Relaxed point defects in BiScO3 (R3c)

Each is one defect in a periodic cell, named by the atoms that it adds and removes. Nearby atoms may have rearranged, and its site needn't be the most stable one. Unless it was free, the lattice is the bulk crystal's, which may come from another functional.

O in place of one Sc atom (Bi12O37Sc11, charge +3), loosely relaxed in r2SCAN:
60
Lattice="5.7556 -6.646 -4.8076 -2.8778 8.3075 -4.8076 5.7556 6.646 4.8076" pbc="T T T"
Bi 2.84 1.642 -9.322
O 3.493 0.016 -8.133
O 3.916 3.006 -8.058
Bi 2.844 4.817 -7.198
O 3.062 1.261 -5.934
O 5.17 -1.635 -5.532
O 4.37 1.156 -5.521
O 2.25 3.64 -5.506
O 4.545 5.333 -5.503
O 1.676 6.317 -5.426
O 2.258 0.463 -5.229
Bi 5.679 3.404 -4.887
Bi 3.02 -1.753 -4.761
Sc 2.825 5.039 -4.074
Sc 5.794 -0.071 -4.035
O 0.608 1.831 -3.298
O 6.76 4.472 -3.344
O 1.255 8.569 -3.278
O 3.42 -3.259 -3.225
O 7.142 -1.301 -3.232
O 6.905 8.578 -3.239
O 3.89 9.61 -3.218
O 4.017 -0.554 -3.1
O 6.276 1.74 -3.137
O 4.108 3.646 -3.138
O 1.015 4.623 -3.109
O 3.456 6.808 -3.139
Bi 8.552 1.611 -2.563
Bi 5.605 6.669 -2.56
Bi 2.888 1.748 -2.523
Bi 0.004 6.564 -2.541
Sc 2.805 -1.625 -1.654
Sc 8.667 -1.605 -1.702
Sc 0.005 3.231 -1.744
Sc 5.788 3.353 -1.737
Sc 2.804 8.357 -1.747
O 8.05 0.195 -0.888
O 1.874 2.913 -0.874
O 7.727 2.973 -0.865
O 2.219 10.202 -0.918
O 4.434 11.867 -0.901
O 4.464 1.941 -0.801
O 5.463 5.182 -0.823
O 1.422 7.075 -0.811
O 4.74 7.87 -0.84
O 1.956 0.077 -0.719
O 10.474 1.666 -0.746
O 1.909 13.206 -0.727
Bi 5.65 -0.001 -0.133
Bi 5.809 9.958 -0.126
Bi 2.868 4.958 -0.032
Sc 8.582 1.601 0.629
Sc 2.89 11.558 0.634
Sc 2.862 1.696 0.666
Sc 5.712 6.64 0.726
O 7.126 5.316 1.513
O 3.367 3.467 1.603
O 3.98 6.189 1.575
O 4.141 10.258 1.63
Bi 5.822 3.314 2.253

O in place of one Sc atom (Bi12O37Sc11, charge -1, atomic moments summing to 1.7 μB), loosely relaxed in r2SCAN:
60
Lattice="5.7556 -6.646 -4.8076 -2.8778 8.3075 -4.8076 5.7556 6.646 4.8076" pbc="T T T"
Bi 2.897 1.738 -9.307
O 3.451 0.036 -8.012
O 4.049 3.007 -8.001
O 5.272 -1.501 -5.67
O 4.381 5.275 -5.669
O 1.767 5.966 -5.661
O 5.026 1.253 -5.621
O 2.405 3.214 -5.548
O 2.834 2.064 -5.264
Bi 5.768 3.293 -4.885
Sc 5.802 0.019 -4.153
Sc 8.581 4.987 -4.146
Sc 2.903 5.098 -4.072
O 3.965 -0.456 -3.253
O 4.163 3.66 -3.263
O 1.132 4.439 -3.257
O 3.918 9.522 -3.266
O 3.327 -3.167 -3.234
O 6.972 -1.398 -3.169
O 0.449 1.767 -3.202
O 6.258 1.798 -3.198
O 6.868 4.533 -3.157
O 3.365 6.825 -3.236
O 1.309 8.689 -3.179
O 6.925 8.711 -3.184
Bi 5.839 -3.22 -2.582
Bi -0.156 6.709 -2.481
Bi 2.85 1.62 -2.414
Bi 8.595 1.671 -2.431
Bi 5.94 6.799 -2.41
Sc 5.729 3.387 -1.754
Sc 2.874 -1.699 -1.736
Sc 8.629 -1.669 -1.716
Sc 0.01 3.317 -1.734
Sc 2.869 8.274 -1.718
O 2.488 0.094 -0.784
O 8.073 0.141 -0.847
O 4.47 2.037 -0.813
O 10.167 2.072 -0.798
O 1.769 2.811 -0.814
O 7.496 2.872 -0.823
O 4.701 7.884 -0.815
O 2.408 10.064 -0.8
O 4.444 11.933 -0.818
O 1.745 12.777 -0.797
O 5.137 5.076 -0.738
O 7.229 6.782 -0.717
O 1.762 6.934 -0.681
Bi 2.928 5.003 -0.1
Bi 8.607 5.047 -0.082
Bi 5.728 0.078 -0.037
Bi 5.629 9.989 -0.012
Sc 2.919 1.696 0.681
Sc 8.598 1.737 0.652
Sc 5.717 6.618 0.724
O 3.382 3.458 1.627
O 7.035 5.322 1.636
O 3.869 6.168 1.591
O 4.183 10.329 1.57
Bi 5.726 3.34 2.359

O in place of one Sc atom (Bi12O37Sc11, charge -3), loosely relaxed in r2SCAN:
60
Lattice="5.7556 -6.646 -4.8076 -2.8778 8.3075 -4.8076 5.7556 6.646 4.8076" pbc="T T T"
Bi 2.904 1.676 -9.334
O 3.453 0.01 -8.021
O 4.035 3.001 -8.042
O 4.444 5.313 -5.662
O 5.307 -1.486 -5.635
O 4.929 1.259 -5.579
O 2.24 3.796 -5.634
O 1.848 6.297 -5.614
O 2.179 2.377 -5.195
Bi 5.736 3.281 -4.906
Sc 5.8 0.029 -4.127
Sc 2.874 5.075 -4.094
O 3.942 -0.422 -3.263
O 4.163 3.645 -3.275
O 3.406 6.84 -3.257
O 3.404 -3.2 -3.166
O 7.038 -1.309 -3.169
O 6.283 1.806 -3.212
O 1.138 4.414 -3.205
O 6.883 4.502 -3.164
O 6.929 8.648 -3.194
O 1.329 8.697 -3.218
O 3.97 9.545 -3.183
O 0.382 1.674 -3.126
Bi 5.869 -3.321 -2.565
Bi 2.802 1.687 -2.572
Bi 8.644 1.691 -2.4
Bi 6.004 6.727 -2.428
Bi -0.132 6.757 -2.426
Bi 2.896 11.606 -2.416
Sc 5.729 3.346 -1.752
Sc 2.892 -1.671 -1.711
Sc 8.653 -1.667 -1.725
Sc -0.011 3.339 -1.726
Sc 2.929 8.265 -1.738
O 4.442 1.991 -0.891
O 1.785 2.844 -0.856
O 2.396 0.105 -0.814
O 8.15 0.126 -0.81
O 7.493 2.837 -0.797
O 1.718 6.972 -0.751
O 4.748 7.79 -0.827
O 2.422 10.028 -0.794
O 4.436 11.967 -0.84
O 1.751 12.742 -0.783
O 10.172 2.092 -0.747
O 5.112 4.994 -0.73
O 7.261 6.637 -0.711
Bi 5.751 0.026 -0.069
Bi 2.882 4.98 -0.079
Bi 8.645 5.001 -0.066
Bi 5.839 9.818 -0.024
Sc 2.917 1.676 0.589
Sc 8.618 1.71 0.704
Sc 5.734 6.524 0.702
Sc 2.898 11.563 0.67
O 3.328 3.441 1.579
O 7.07 5.25 1.615
O 3.914 6.145 1.592
O 4.169 10.292 1.651

O in place of one Sc atom (Bi12O37Sc11, charge -5), loosely relaxed in r2SCAN:
60
Lattice="5.7556 -6.646 -4.8076 -2.8778 8.3075 -4.8076 5.7556 6.646 4.8076" pbc="T T T"
O 3.747 0.015 -7.996
O 4.007 3.216 -7.865
Bi 2.816 1.599 -6.593
O 2.215 3.787 -5.819
O 5.515 -1.51 -5.653
O 5.015 1.213 -5.725
O 4.399 5.482 -5.701
O 1.689 6.348 -5.552
Bi 5.878 3.374 -4.953
Bi 0.136 3.153 -4.868
O 1.649 1.581 -4.482
Sc 2.851 5.021 -4.259
Sc 5.868 0.047 -4.18
O 4.216 3.748 -3.388
O 6.198 1.871 -3.316
O 1.164 4.293 -3.269
O 6.911 4.485 -3.328
O 3.2 6.773 -3.261
O 1.272 8.717 -3.29
O 3.92 9.488 -3.298
O 3.355 -3.263 -3.171
O 7.161 -1.186 -3.218
O 4.08 -0.434 -3.242
O 6.702 8.545 -2.995
Bi 5.665 6.52 -2.701
Bi 5.801 -3.21 -2.596
Bi 3.039 1.599 -2.56
Bi 9.065 1.655 -2.57
Bi 0.107 6.607 -2.525
Sc 2.845 -1.635 -1.792
Sc 8.692 -1.597 -1.796
Sc 5.815 3.326 -1.812
Sc 2.952 8.293 -1.798
Sc 0.044 3.322 -1.725
O 7.277 6.291 -1.27
O 4.754 7.732 -0.986
O 2.508 0.157 -0.926
O 8.329 0.179 -0.879
O 1.81 2.795 -0.922
O 5.09 5.037 -0.92
O 2.467 10.043 -0.864
O 4.424 11.994 -0.932
O 1.723 12.655 -0.892
O 4.558 2.035 -0.827
O 10.059 2.362 -0.723
O 7.438 2.971 -0.694
O 1.784 7.052 -0.736
Bi 8.695 4.718 -0.163
Bi 5.62 0.038 -0.121
Bi 2.932 5.002 -0.13
Sc 5.93 6.637 0.469
Sc 8.646 1.576 0.647
Sc 2.724 1.653 0.579
Sc 2.988 11.762 0.609
O 7.147 5.285 1.415
O 4.059 6.088 1.448
O 3.356 3.441 1.487
O 4.135 10.464 1.66
O 5.471 8.283 1.768
Bi 5.731 3.31 2.302

O in place of one Sc atom (Bi12O37Sc11, charge +2, atomic moments summing to 0.9 μB), loosely relaxed in r2SCAN:
60
Lattice="5.7556 -6.646 -4.8076 -2.8778 8.3075 -4.8076 5.7556 6.646 4.8076" pbc="T T T"
Bi 2.879 1.749 -9.32
O 3.827 -0.033 -8.079
O 4.01 3.034 -7.994
O 4.366 5.282 -5.671
O 5.178 -1.572 -5.604
O 5.056 1.177 -5.611
O 1.73 5.891 -5.648
O 1.725 0.903 -5.476
O 2.24 3.152 -5.474
O 2.682 1.846 -5.289
Bi 5.747 3.305 -4.903
Sc 5.801 -0.022 -4.086
Sc 2.88 5.047 -4.107
O 3.252 -3.148 -3.316
O 7.082 -1.493 -3.291
O 6.83 4.563 -3.262
O 3.561 6.772 -3.26
O 3.76 9.49 -3.335
O 4.042 -0.493 -3.159
O 6.281 1.797 -3.205
O 0.529 1.899 -3.223
O 4.137 3.7 -3.179
O 1.103 8.257 -3.167
O 6.861 8.662 -3.246
O 0.943 4.855 -3.13
Bi 5.83 -3.307 -2.573
Bi 5.725 6.73 -2.553
Bi 8.6 1.682 -2.493
Bi 2.921 1.616 -2.394
Bi -0.031 6.593 -2.325
Sc 5.794 3.424 -1.758
Sc 2.843 8.252 -1.769
Sc 2.866 -1.689 -1.693
Sc 8.652 -1.694 -1.711
Sc -0.031 3.265 -1.714
O 7.959 0.117 -0.868
O 7.602 2.915 -0.899
O 2.338 10.036 -0.879
O 4.412 11.885 -0.881
O 2.468 0.132 -0.78
O 10.205 1.944 -0.799
O 4.548 2.023 -0.75
O 1.807 2.875 -0.794
O 5.569 5.273 -0.792
O 1.716 6.741 -0.848
O 4.669 7.91 -0.821
O 1.765 12.796 -0.774
Bi 5.783 0.028 -0.19
Bi 2.914 4.867 -0.072
Bi 5.567 9.94 -0.119
Bi 8.612 5.007 -0.008
Sc 8.551 1.695 0.62
Sc 2.869 11.609 0.632
Sc 2.905 1.598 0.714
Sc 5.693 6.694 0.787
O 7.077 5.475 1.642
O 3.951 6.121 1.616
O 4.124 10.235 1.565
O 3.401 3.362 1.671
Bi 5.708 3.386 2.336

O in place of one Sc atom (Bi12O37Sc11, charge -2, atomic moments summing to 0.9 μB), loosely relaxed in r2SCAN:
60
Lattice="5.7556 -6.646 -4.8076 -2.8778 8.3075 -4.8076 5.7556 6.646 4.8076" pbc="T T T"
Bi 2.903 1.711 -9.3
O 3.431 0.006 -8.003
O 4.062 3.002 -8.016
O 5.275 -1.504 -5.652
O 4.399 5.298 -5.659
O 5.003 1.232 -5.579
O 2.362 3.502 -5.578
O 1.77 6.072 -5.63
O 2.785 2.223 -5.443
Bi 5.724 3.262 -4.886
Sc 8.589 4.946 -4.151
Sc 5.811 -0.002 -4.13
Sc 2.873 5.076 -4.076
O 3.917 9.522 -3.256
O 3.329 -3.191 -3.204
O 7.011 -1.391 -3.167
O 3.963 -0.46 -3.245
O 0.474 1.768 -3.197
O 6.255 1.789 -3.189
O 4.148 3.654 -3.238
O 1.096 4.476 -3.218
O 6.87 4.515 -3.157
O 3.377 6.823 -3.233
O 1.308 8.679 -3.192
O 6.916 8.688 -3.195
Bi 5.809 -3.309 -2.547
Bi 2.843 1.645 -2.512
Bi 8.6 1.664 -2.431
Bi -0.164 6.722 -2.449
Bi 5.964 6.785 -2.399
Sc 2.872 -1.685 -1.726
Sc 8.627 -1.673 -1.716
Sc 0.007 3.322 -1.721
Sc 5.729 3.376 -1.742
Sc 2.887 8.265 -1.723
O 2.462 0.099 -0.792
O 8.092 0.14 -0.837
O 4.482 2.014 -0.826
O 10.165 2.063 -0.798
O 1.788 2.826 -0.84
O 7.501 2.866 -0.819
O 4.716 7.872 -0.815
O 2.387 10.048 -0.81
O 4.447 11.927 -0.809
O 1.756 12.771 -0.789
O 5.142 5.055 -0.724
O 7.245 6.754 -0.702
O 1.759 6.937 -0.693
Bi 2.91 4.997 -0.085
Bi 8.615 5.046 -0.072
Bi 5.725 0.047 -0.046
Bi 5.691 9.983 -0.02
Sc 2.927 1.689 0.634
Sc 8.593 1.73 0.666
Sc 5.726 6.611 0.718
O 3.388 3.442 1.626
O 7.038 5.309 1.635
O 3.891 6.169 1.599
O 4.189 10.302 1.571
Bi 5.723 3.319 2.368

O in place of one Sc atom (Bi12O37Sc11, charge -4, atomic moments summing to 0.9 μB), loosely relaxed in r2SCAN:
60
Lattice="5.7556 -6.646 -4.8076 -2.8778 8.3075 -4.8076 5.7556 6.646 4.8076" pbc="T T T"
O 3.667 0.069 -7.951
O 3.99 3.114 -7.817
Bi 2.792 1.599 -6.577
O 2.251 3.741 -5.842
O 4.868 1.203 -5.712
O 4.427 5.46 -5.694
O 5.502 -1.508 -5.645
O 1.734 6.299 -5.611
Bi 5.873 3.381 -4.949
O 1.674 1.592 -4.557
Sc 2.862 5.003 -4.26
Sc 5.85 0.048 -4.164
O 4.223 3.735 -3.385
O 6.211 1.869 -3.322
O 1.169 4.302 -3.275
O 6.897 4.497 -3.337
O 3.18 6.761 -3.266
O 1.276 8.721 -3.284
O 3.94 9.469 -3.306
O 3.381 -3.261 -3.18
O 7.162 -1.17 -3.221
O 4.077 -0.42 -3.223
O 6.758 8.54 -2.99
Bi 5.642 6.512 -2.699
Bi 5.802 -3.218 -2.586
Bi 9.078 1.639 -2.574
Bi 3.041 1.601 -2.527
Bi 0.086 6.613 -2.501
Sc 2.857 -1.631 -1.796
Sc 8.694 -1.596 -1.79
Sc 5.83 3.317 -1.813
Sc 2.936 8.302 -1.801
Sc 0.058 3.33 -1.721
O 7.295 6.318 -1.299
O 4.735 7.731 -0.984
O 2.535 0.148 -0.897
O 8.332 0.184 -0.881
O 1.805 2.804 -0.877
O 5.113 5.044 -0.933
O 2.491 10.056 -0.858
O 4.43 12.016 -0.915
O 1.725 12.654 -0.898
O 4.548 2.038 -0.841
O 1.682 7.089 -0.789
O 10.076 2.347 -0.74
O 7.456 2.963 -0.696
Bi 8.706 4.718 -0.163
Bi 5.626 0.037 -0.115
Bi 2.93 4.994 -0.115
Bi 5.848 9.824 -0.054
Sc 5.939 6.638 0.452
Sc 2.714 1.633 0.605
Sc 8.66 1.578 0.641
Sc 2.972 11.779 0.614
O 7.159 5.291 1.409
O 3.335 3.445 1.479
O 4.072 6.096 1.453
O 4.161 10.49 1.64
O 5.519 8.307 1.733
Bi 5.746 3.315 2.317

O in place of one Bi atom (Bi11O37Sc12, charge +1), loosely relaxed in r2SCAN:
60
Lattice="5.7556 -6.646 -4.8076 -2.8778 8.3075 -4.8076 5.7556 6.646 4.8076" pbc="T T T"
O 3.056 0.353 -8.094
O 3.921 3.325 -7.709
Bi 2.876 5.039 -7.101
Sc 2.939 1.773 -6.432
O 5.247 -1.516 -5.636
O 4.676 1.185 -5.628
O 2.31 3.517 -5.562
O 4.409 5.355 -5.601
O 1.803 6.198 -5.62
Bi 5.84 3.337 -4.812
Sc 5.703 -0.034 -4.129
O 8.027 7.917 -4.108
Sc 2.9 4.989 -4.04
O 3.902 -0.48 -3.258
O 3.761 -3.275 -3.176
O 6.833 -1.593 -3.185
O 6.211 1.748 -3.214
O 0.461 1.799 -3.197
O 4.233 3.727 -3.182
O 6.9 4.477 -3.16
O 1.103 4.551 -3.159
O 3.373 6.764 -3.161
O 7.136 8.607 -3.153
O 4.07 9.441 -3.178
O 1.314 8.715 -3.142
Bi 8.669 1.683 -2.464
Bi 2.863 11.542 -2.466
Bi 2.904 1.662 -2.377
Bi 0.119 6.587 -2.42
Bi 5.744 6.581 -2.37
Sc 8.684 -1.66 -1.729
Sc 2.815 -1.601 -1.703
Sc -0.009 3.277 -1.676
Sc 5.788 3.28 -1.705
Sc 2.926 8.276 -1.682
O 8.132 0.141 -0.853
O 10.115 2.086 -0.88
O 1.662 12.5 -0.892
O 2.537 0.15 -0.802
O 4.464 2.058 -0.752
O 1.817 2.859 -0.797
O 5.262 5.088 -0.772
O 1.556 6.944 -0.82
O 4.714 7.786 -0.759
O 4.444 11.965 -0.843
O 7.516 2.832 -0.717
O 7.399 6.976 -0.749
O 2.484 9.989 -0.706
Bi 2.957 4.873 -0.106
Bi 8.626 5.043 -0.099
Bi 5.747 0.086 0.018
Bi 5.69 10.003 0.016
Sc 8.711 1.646 0.575
Sc 2.86 11.663 0.605
Sc 2.755 1.632 0.708
Sc 5.756 6.639 0.763
O 3.396 3.473 1.514
O 7.074 5.202 1.568
O 3.868 6.184 1.567
O 4.198 10.443 1.622

O in place of one Bi atom (Bi11O37Sc12, charge -1), loosely relaxed in r2SCAN:
60
Lattice="5.7556 -6.646 -4.8076 -2.8778 8.3075 -4.8076 5.7556 6.646 4.8076" pbc="T T T"
O 3.948 2.28 -8.352
O 3.326 -0.28 -7.512
O 4.189 3.426 -7.524
Bi 2.797 5.148 -7.078
Sc 2.802 1.605 -6.649
O 5.228 -1.547 -5.704
O 4.646 1.227 -5.639
O 2.323 3.526 -5.625
O 4.398 5.364 -5.622
O 1.755 6.26 -5.621
Bi 5.768 3.309 -4.837
Sc 5.702 -0.013 -4.205
Sc 2.834 5.011 -4.067
Sc 8.609 5.019 -4.131
O 3.858 -0.504 -3.401
O 1.019 4.507 -3.266
O 3.738 -3.284 -3.172
O 6.792 -1.537 -3.172
O 0.524 1.749 -3.242
O 6.103 1.743 -3.229
O 4.175 3.772 -3.198
O 6.88 4.401 -3.194
O 3.359 6.802 -3.233
O 1.334 8.762 -3.231
O 4.029 9.487 -3.21
O 6.831 8.606 -2.894
Bi 2.889 1.66 -2.526
Bi -0.159 6.612 -2.48
Bi 8.623 1.722 -2.432
Bi 5.691 6.714 -2.446
Bi 2.822 11.533 -2.446
Sc 2.786 -1.616 -1.82
Sc -0.011 3.244 -1.757
Sc 8.699 -1.664 -1.727
Sc 5.758 3.327 -1.724
Sc 2.811 8.252 -1.721
O 2.567 0.157 -0.983
O 10.13 2.062 -0.883
O 1.816 2.851 -0.879
O 8.156 0.089 -0.801
O 4.448 2.062 -0.814
O 7.491 2.792 -0.773
O 1.521 6.964 -0.803
O 4.635 7.752 -0.798
O 2.394 10 -0.776
O 4.461 11.951 -0.823
O 1.711 12.636 -0.827
O 5.197 5.06 -0.738
O 7.314 6.938 -0.717
Bi 8.618 5.101 -0.302
Bi 2.978 4.911 -0.126
Bi 5.7 9.945 -0.102
Bi 5.789 0.132 -0.027
Sc 2.847 1.616 0.56
Sc 8.785 1.557 0.655
Sc 5.733 6.585 0.745
O 3.4 3.493 1.487
O 7.038 5.168 1.526
O 4.174 10.232 1.533
O 3.844 6.181 1.563

O in place of one Bi atom (Bi11O37Sc12, charge -3), loosely relaxed in r2SCAN:
60
Lattice="5.7556 -6.646 -4.8076 -2.8778 8.3075 -4.8076 5.7556 6.646 4.8076" pbc="T T T"
O 4.132 2.156 -8.175
O 3.293 -0.274 -7.555
O 4.507 3.31 -7.328
Sc 2.787 1.607 -6.616
O 5.252 -1.571 -5.656
O 1.756 6.162 -5.673
O 4.618 1.173 -5.569
O 2.349 3.447 -5.593
O 4.408 5.39 -5.64
Bi 5.699 3.312 -4.883
Sc 5.757 -0.015 -4.169
Sc 2.824 4.987 -4.152
Sc 8.596 5.015 -4.129
O 3.947 -0.537 -3.298
O 0.491 1.776 -3.252
O 1.018 4.507 -3.277
O 3.35 6.774 -3.264
O 1.346 8.695 -3.287
O 3.973 9.447 -3.268
O 3.298 -3.217 -3.245
O 7.027 -1.357 -3.219
O 6.125 1.756 -3.219
O 4.151 3.74 -3.229
O 6.834 4.433 -3.239
O 6.847 8.684 -2.908
Bi 2.898 1.629 -2.488
Bi -0.252 6.647 -2.461
Bi 5.722 -3.264 -2.441
Bi 8.61 1.7 -2.441
Bi 5.747 6.724 -2.438
Sc 2.798 -1.665 -1.772
Sc -0.018 3.264 -1.766
Sc 5.735 3.35 -1.765
Sc 2.806 8.258 -1.766
Sc 8.673 -1.649 -1.742
O 2.57 0.141 -0.949
O 10.092 2.127 -0.867
O 1.718 12.646 -0.85
O 8.153 0.106 -0.815
O 4.445 2.053 -0.844
O 1.784 2.835 -0.847
O 7.464 2.807 -0.824
O 5.227 5.092 -0.785
O 1.524 7.01 -0.809
O 4.611 7.774 -0.837
O 2.383 10.022 -0.843
O 4.449 11.971 -0.769
O 7.28 6.983 -0.738
Bi 5.761 0.052 -0.07
Bi 2.903 4.974 -0.072
Bi 8.612 4.957 -0.102
Bi 5.745 9.963 -0.09
Sc 2.842 1.605 0.59
Sc 8.715 1.589 0.667
Sc 5.734 6.626 0.699
O 3.459 3.502 1.479
O 4.154 10.232 1.527
O 7.021 5.305 1.571
O 3.912 6.196 1.561
Bi 5.717 3.277 2.367

O in place of one Bi atom (Bi11O37Sc12, charge -5), loosely relaxed in r2SCAN:
60
Lattice="5.7556 -6.646 -4.8076 -2.8778 8.3075 -4.8076 5.7556 6.646 4.8076" pbc="T T T"
O 3.289 -0.553 -7.285
O 4.285 3.435 -7.219
Sc 2.992 1.745 -6.883
O 4.706 1.167 -5.669
O 5.231 -1.649 -5.566
O 2.329 3.5 -5.581
O 1.711 6.204 -5.566
O 4.422 5.5 -5.515
Bi 2.957 -1.503 -5.117
Bi 5.597 3.418 -4.997
Bi 0.065 3.289 -4.906
Sc 5.808 0.009 -4.218
Sc 2.795 5.047 -4.108
Sc 8.606 4.981 -4.145
O -1.547 8.057 -3.725
O 3.942 -0.463 -3.367
O 0.491 1.761 -3.251
O 4.156 3.769 -3.264
O 6.802 4.494 -3.3
O 3.919 9.494 -3.289
O 3.304 -3.263 -3.169
O 7.084 -1.322 -3.21
O 6.096 1.766 -3.219
O 1.06 4.415 -3.217
O 3.301 6.82 -3.22
O 1.259 8.675 -3.21
O 6.919 8.709 -3.007
Bi -0.28 6.663 -2.636
Bi 8.577 1.692 -2.47
Bi 5.718 -3.223 -2.395
Bi 2.968 1.652 -2.431
Bi 5.802 6.776 -2.434
Sc 2.789 -1.701 -1.832
Sc 5.756 3.385 -1.818
Sc 8.666 -1.606 -1.693
Sc -0.036 3.23 -1.742
Sc 2.813 8.256 -1.729
O 2.788 0.132 -0.973
O 10.085 2.049 -0.892
O 7.507 2.871 -0.906
O 2.35 10.057 -0.854
O 8.093 0.145 -0.832
O 4.454 2.174 -0.806
O 5.272 5.137 -0.819
O 7.32 7.049 -0.764
O 4.656 7.836 -0.849
O 1.739 12.71 -0.818
O 1.692 2.709 -0.746
O 1.679 6.968 -0.69
O 4.461 11.98 -0.727
Bi 5.618 0.099 -0.046
Bi 2.913 4.906 -0.013
Sc 2.546 1.414 0.731
Sc 8.681 1.657 0.652
Sc 5.772 6.622 0.698
O 3.949 6.147 1.549
O 4.145 10.192 1.518
O 3.418 3.453 1.593
O 6.958 5.34 1.666
Bi 5.665 3.325 2.351

O in place of one Bi atom (Bi11O37Sc12, charge +2, atomic moments summing to 0.9 μB), loosely relaxed in r2SCAN:
60
Lattice="5.7556 -6.646 -4.8076 -2.8778 8.3075 -4.8076 5.7556 6.646 4.8076" pbc="T T T"
O 3.094 0.415 -8.173
O 3.897 3.317 -7.704
Bi 2.877 5.049 -7.087
Sc 2.946 1.786 -6.369
O 5.241 -1.518 -5.625
O 4.663 1.185 -5.604
O 4.421 5.345 -5.591
O 1.809 6.21 -5.601
O 2.304 3.511 -5.547
Bi 5.816 3.325 -4.807
O 8.055 7.9 -4.167
Sc 5.701 -0.039 -4.115
Sc 2.905 4.99 -4.037
O 3.893 -0.49 -3.258
O 7.22 8.598 -3.278
O 6.836 -1.61 -3.181
O 0.48 1.806 -3.192
O 6.21 1.75 -3.202
O 4.226 3.721 -3.169
O 6.878 4.516 -3.163
O 4.064 9.461 -3.169
O 3.792 -3.309 -3.149
O 1.102 4.574 -3.135
O 3.406 6.755 -3.135
O 1.316 8.67 -3.147
Bi 8.678 1.672 -2.488
Bi 2.887 1.644 -2.374
Bi 5.685 6.548 -2.366
Bi 0.132 6.568 -2.413
Sc 8.678 -1.653 -1.719
Sc 2.824 -1.604 -1.698
Sc -0.016 3.269 -1.659
Sc 5.782 3.272 -1.703
Sc 2.918 8.28 -1.673
O 8.128 0.148 -0.851
O 10.116 2.057 -0.888
O 1.713 12.594 -0.886
O 2.51 0.145 -0.791
O 1.817 2.852 -0.779
O 5.252 5.104 -0.783
O 1.554 6.932 -0.818
O 7.406 6.97 -0.778
O 4.446 11.952 -0.844
O 4.464 2.044 -0.735
O 7.52 2.855 -0.726
O 4.715 7.8 -0.748
O 2.443 10.008 -0.717
Bi 2.938 4.86 -0.096
Bi 8.627 5.065 -0.117
Bi 5.741 0.084 0.004
Bi 5.699 9.995 0.003
Sc 8.679 1.695 0.546
Sc 2.855 11.614 0.582
Sc 2.759 1.621 0.724
Sc 5.743 6.649 0.78
O 3.41 3.461 1.533
O 7.067 5.187 1.56
O 3.859 6.188 1.571
O 4.201 10.439 1.617
Bi 5.745 3.265 2.324

O in place of one Bi atom (Bi11O37Sc12, charge -4, atomic moments summing to 0.9 μB), loosely relaxed in r2SCAN:
60
Lattice="5.7556 -6.646 -4.8076 -2.8778 8.3075 -4.8076 5.7556 6.646 4.8076" pbc="T T T"
O 3.278 -0.474 -7.353
O 4.33 3.336 -7.293
Sc 2.901 1.711 -6.761
O 5.238 -1.611 -5.611
O 4.66 1.156 -5.613
O 2.336 3.467 -5.584
O 4.415 5.44 -5.574
O 1.74 6.184 -5.625
Bi 2.933 -1.518 -5.089
Bi 5.648 3.373 -4.927
Sc 5.785 -0.001 -4.191
Sc 2.816 5.025 -4.134
Sc 8.605 4.986 -4.131
O -1.575 8.286 -3.614
O 3.936 -0.491 -3.353
O 0.498 1.771 -3.254
O 6.809 4.455 -3.279
O 3.938 9.486 -3.28
O 3.332 -3.247 -3.19
O 7.062 -1.33 -3.215
O 6.095 1.768 -3.222
O 4.153 3.765 -3.237
O 1.044 4.463 -3.246
O 3.339 6.805 -3.243
O 1.298 8.679 -3.241
O 6.886 8.701 -2.96
Bi 2.947 1.655 -2.457
Bi 8.594 1.691 -2.452
Bi -0.261 6.678 -2.53
Bi 5.702 -3.256 -2.426
Bi 5.782 6.761 -2.426
Sc 2.795 -1.687 -1.83
Sc -0.027 3.248 -1.757
Sc 5.743 3.369 -1.783
Sc 8.659 -1.629 -1.705
Sc 2.813 8.263 -1.748
O 2.717 0.137 -0.971
O 10.092 2.076 -0.886
O 7.496 2.846 -0.875
O 8.117 0.127 -0.819
O 4.445 2.133 -0.797
O 1.734 2.767 -0.799
O 5.262 5.122 -0.803
O 1.587 6.986 -0.771
O 4.639 7.815 -0.843
O 2.366 10.042 -0.84
O 1.722 12.679 -0.82
O 7.32 7.034 -0.736
O 4.447 12.002 -0.735
Bi 5.681 0.083 -0.06
Bi 5.795 9.953 -0.09
Bi 2.901 4.933 -0.039
Sc 2.682 1.517 0.666
Sc 8.698 1.643 0.665
Sc 5.759 6.622 0.701
O 3.415 3.457 1.543
O 4.15 10.197 1.521
O 6.98 5.32 1.624
O 3.938 6.149 1.556
Bi 5.682 3.323 2.366
